Relaxed crystal structures

Sn4O(PO4)2 (I-42m), relaxed in r2SCAN+rVV10:
{"group": "I-42m", "cell": {"a": 7.786, "c": 8.367}, "sites": [["Sn", "8i", 0.1428, 0.1428, 0.2036], ["P", "4c", 0, 0.5, 0], ["O", "2a", 0, 0, 0], ["O", "16j", 0.1146, 0.3806, 0.6001]]}

Sn2(PO4)Cl (P21), relaxed in r2SCAN+rVV10:
{"group": "P2_1", "cell": {"a": 8.545, "b": 4.649, "c": 7.22, "beta": 91.18}, "sites": [["Sn", "2a", 0.0655, 0.4825, 0.3121], ["Sn", "2a", 0.5858, 0.474, 0.2393], ["P", "2a", 0.8344, -0.0014, 0.1331], ["O", "2a", 0.8339, 0.3309, 0.1719], ["O", "2a", 0.9941, 0.8897, 0.2019], ["O", "2a", 0.8049, 0.9346, 0.9278], ["O", "2a", 0.6975, 0.8803, 0.2453], ["Cl", "2a", 0.6594, 0.4151, 0.5813]]}

Sn2PO4 (P-3), relaxed in r2SCAN+rVV10:
{"group": "P-3", "cell": {"a": 4.97, "c": 13.482}, "sites": [["Sn", "2d", "1/3", "2/3", 0.0169], ["Sn", "2d", "2/3", "1/3", 0.4016], ["P", "2d", "1/3", "2/3", 0.278], ["O", "2d", "1/3", "2/3", 0.1631], ["O", "6g", 0.6155, 0.6452, 0.3121]]}

Sn2PO4 (C2), relaxed in r2SCAN+rVV10:
{"group": "C2", "cell": {"a": 18.986, "b": 4.701, "c": 5.401, "beta": 90.43}, "sites": [["Sn", "4c", 0.8129, 0.4825, 0.3834], ["Sn", "4c", 0.9522, 0.4821, 0.7784], ["P", "4c", 0.8484, 0.0083, 0.9843], ["O", "4c", 0.8578, 0.3389, 1.0208], ["O", "4c", 0.8362, 0.8927, 0.2471], ["O", "4c", 0.7877, 0.9375, 0.8115], ["O", "4c", 0.9192, 0.9087, 0.8773]]}

Sn3(PO4)P (P3), relaxed in r2SCAN+rVV10:
{"group": "P3", "cell": {"a": 6.791, "c": 4.643}, "sites": [["Sn", "3d", 0.3293, 0.9548, 0.49], ["P", "1a", 0, 0, -0.0004], ["P", "1c", "2/3", "1/3", 0.6583], ["O", "1a", 0, 0, 0.341], ["O", "3d", 0.1661, 0.9214, 0.9052]]}

Sn2(PO4)Cl (Cmcm), relaxed in r2SCAN+rVV10:
{"group": "Cmcm", "cell": {"a": 5.159, "b": 8.106, "c": 13.32}, "sites": [["Sn", "8f", 0, 0.3839, 0.1114], ["P", "4c", 0, 0.7401, 0.25], ["O", "8f", 0, 0.3611, 0.6536], ["O", "8g", 0.2441, 0.8534, 0.25], ["Cl", "4a", 0, 0, 0]]}

Sn2(PO4)Cl (P-1), relaxed in r2SCAN+rVV10:
{"group": "P-1", "cell": {"a": 8.528, "b": 4.655, "c": 7.278, "alpha": 90.32, "beta": 91.05, "gamma": 88.65}, "sites": [["Sn", "2i", 0.0621, 0.2914, 0.3091], ["Sn", "2i", 0.5833, 0.3077, 0.2408], ["P", "2i", 0.8327, 0.8205, 0.1303], ["O", "2i", 0.8337, 0.1521, 0.1722], ["O", "2i", 0.9919, 0.7011, 0.1979], ["O", "2i", 0.8041, 0.7683, 0.9253], ["O", "2i", 0.6939, 0.71, 0.2392], ["Cl", "2i", 0.6614, 0.2689, 0.5792]]}
